Relaxed structures from a DFT study of these cases:
- bulk polar (Pca21) Hf0.5Zr0.5O2; ordered alloy, stress-free
- bulk fcc Au; stress-free
- a shorted capacitor of polar (Pca21) Hf0.5Zr0.5O2 (001) between Au(111) electrodes; 8 cation planes thick, ordered alloy, fcc Au strained to fit the film, abrupt single-domain model

They can include metastable forms, forms that only their symmetry keeps from distorting, and reference structures, such as a clean host or a free molecule. Many lattices were held, and may come from another functional. Learned potentials proposed many of the starting structures, and made any amorphous part.

A periodic stack of film and electrode (50 Au, 24 Hf, 96 O and 24 Zr atoms), relaxed in r2SCAN+rVV10 with its third lattice vector free:
194
Lattice="5.2453 0 0 0.0046 15.1053 0 -0.0966 1.7806 32.662" pbc="T T T"
Hf 0.063 4.932 0.005
O 2.988 1.005 0.83
O 0.37 1.351 0.848
O 1.193 6.396 0.797
O 3.911 11.068 0.778
O 1.498 3.667 1.135
O 4.197 8.423 1.115
O 1.556 9.017 1.116
O 4.169 13.811 1.122
O 4.153 3.846 1.197
O 1.551 13.558 1.176
Zr 2.694 4.785 2.45
Hf 0.078 12.674 2.432
Hf 0.058 2.52 2.469
Hf 0.319 7.539 2.465
Zr 2.95 9.918 2.469
Zr 2.681 14.94 2.455
O 1.906 11.558 3.014
O 4.551 5.899 3.057
O 1.983 6.536 3.232
O 4.369 0.891 3.291
O 1.74 1.481 3.269
O 4.602 10.947 3.26
O 3.765 3.522 3.703
O 1.158 3.906 3.679
O 3.943 8.527 3.7
O 1.296 8.927 3.704
O 3.797 13.548 3.662
O 1.118 13.934 3.685
Zr 2.407 2.47 4.998
Hf 5.058 4.883 4.966
Zr 2.496 7.56 5.009
Hf 5.12 9.869 4.999
Zr 2.441 12.541 4.962
Hf 5.027 14.952 4.988
O 3.319 10.845 5.645
O 3.28 0.795 5.726
O 0.65 1.502 5.745
O 3.33 5.837 5.666
O 0.689 6.564 5.671
O 0.708 11.575 5.686
O 4.027 3.491 6.23
O 1.368 3.888 6.22
O 4.015 13.535 6.213
O 1.385 13.938 6.218
O 4.045 8.519 6.25
O 1.399 8.915 6.25
Hf 0.147 2.522 7.525
Zr 2.787 4.849 7.509
Hf 0.176 7.543 7.518
Zr 2.798 9.905 7.526
Hf 0.169 12.598 7.496
Zr 2.769 14.925 7.531
O 4.545 0.808 8.213
O 1.918 1.553 8.19
O 4.563 5.84 8.198
O 1.944 6.588 8.162
O 4.575 10.877 8.184
O 1.937 11.627 8.169
O 3.852 3.482 8.775
O 1.214 3.899 8.771
O 3.869 8.515 8.772
O 1.224 8.926 8.774
O 3.861 13.543 8.763
O 1.207 13.96 8.771
Hf 5.061 4.842 10.039
Zr 2.452 7.54 10.037
Hf 5.072 9.88 10.029
Zr 2.444 12.582 10.04
Hf 5.057 14.921 10.038
Zr 2.433 2.503 10.05
O 3.267 0.752 10.665
O 0.641 1.549 10.69
O 3.282 5.797 10.673
O 0.657 6.576 10.688
O 3.286 10.829 10.659
O 0.66 11.606 10.692
O 4.002 3.465 11.312
O 1.352 3.899 11.306
O 4.012 8.503 11.303
O 1.365 8.925 11.302
O 4.003 13.531 11.299
O 1.362 13.965 11.302
Hf 0.178 7.54 12.539
Zr 2.796 9.903 12.543
Hf 0.174 12.585 12.538
Hf 0.173 2.506 12.558
Zr 2.788 4.861 12.558
Zr 2.796 14.942 12.564
O 4.626 0.72 13.105
O 1.997 1.631 13.092
O 4.613 5.776 13.138
O 1.982 6.648 13.133
O 4.612 10.811 13.143
O 1.986 11.677 13.123
O 3.884 3.45 13.849
O 1.253 3.921 13.846
O 3.886 8.482 13.841
O 1.244 8.95 13.843
O 3.904 13.504 13.834
O 1.238 13.979 13.837
Hf 5.039 4.833 15.027
Hf 5.037 9.866 15.032
Zr 2.428 12.604 15.04
Hf 5.038 14.92 15.042
Zr 2.422 2.497 15.067
Zr 2.417 7.577 15.061
O 3.131 15.7 15.339
O 0.49 1.708 15.366
O 3.174 5.718 15.449
O 0.53 6.696 15.476
O 3.179 10.742 15.476
O 0.547 11.707 15.473
O 3.931 3.454 16.408
O 1.265 3.996 16.397
O 3.927 8.48 16.409
O 1.266 9.014 16.419
O 3.918 13.478 16.391
O 1.284 14.021 16.384
O 2.099 1.782 17.426
Hf 0.188 2.399 17.358
Zr 2.778 5.015 17.411
Hf 0.162 7.432 17.394
Zr 2.794 10.046 17.449
Hf 0.176 12.446 17.385
Zr 2.803 15.039 17.398
O 4.686 15.699 17.519
O 4.676 5.628 17.719
O 2.075 6.856 17.655
O 2.054 11.841 17.708
O 4.674 10.671 17.774
Au -0.054 13.971 19.777
Au 2.57 13.519 19.914
Au 1.908 3.891 19.975
Au 4.503 8.427 20.028
Au 4.564 2.732 20.059
Au 1.704 16.185 20.095
Au 4.276 5.544 20.193
Au 1.648 6.769 20.205
Au 1.88 9.599 20.206
Au 4.317 11.305 20.339
Au 1.323 11.645 22.137
Au 3.701 16.118 22.224
Au 1.126 14.595 22.333
Au 0.975 2.459 22.441
Au 3.855 13.178 22.382
Au 3.481 3.942 22.461
Au 0.808 5.361 22.47
Au 3.406 6.874 22.475
Au 0.81 8.313 22.508
Au 3.589 9.797 22.486
Au 0.288 10.128 24.52
Au 2.932 11.59 24.551
Au 0.337 13.061 24.564
Au 2.809 14.59 24.588
Au 0.067 16.052 24.612
Au 2.7 2.446 24.687
Au 0.009 3.895 24.743
Au 5.109 6.911 24.748
Au 2.638 8.429 24.686
Au 2.503 5.381 24.755
Au 1.962 10.075 26.83
Au 4.651 11.566 26.809
Au 1.978 13.016 26.847
Au 4.526 14.501 26.822
Au 1.816 16.008 26.838
Au 4.277 5.43 26.932
Au 1.683 7.038 26.882
Au 4.48 8.674 26.852
Au 4.367 2.392 27.013
Au 1.677 3.915 27.093
Au 0.961 2.055 29.117
Au 0.845 5.817 29.12
Au 3.512 7.214 29.092
Au 3.647 10.054 29.138
Au 1.088 11.543 29.132
Au 3.659 12.895 29.12
Au 3.546 15.726 29.078
Au 3.551 4.208 29.18
Au 0.962 8.663 29.157
Au 0.952 14.3 29.151
O 0.801 2.401 31.199
O 3.441 3.532 31.19
O 0.75 5.541 31.275
O 1.014 10.117 31.272
O 3.651 10.882 31.283
O 3.418 15.538 31.27
O 3.646 7.808 32.078
O 1.081 13.129 32.058
Zr 1.724 3.932 32.224
Hf 4.349 2.014 32.255
Zr 2.595 9.504 32.377
Hf -0.015 11.477 32.404
Zr 2.62 14.287 32.611
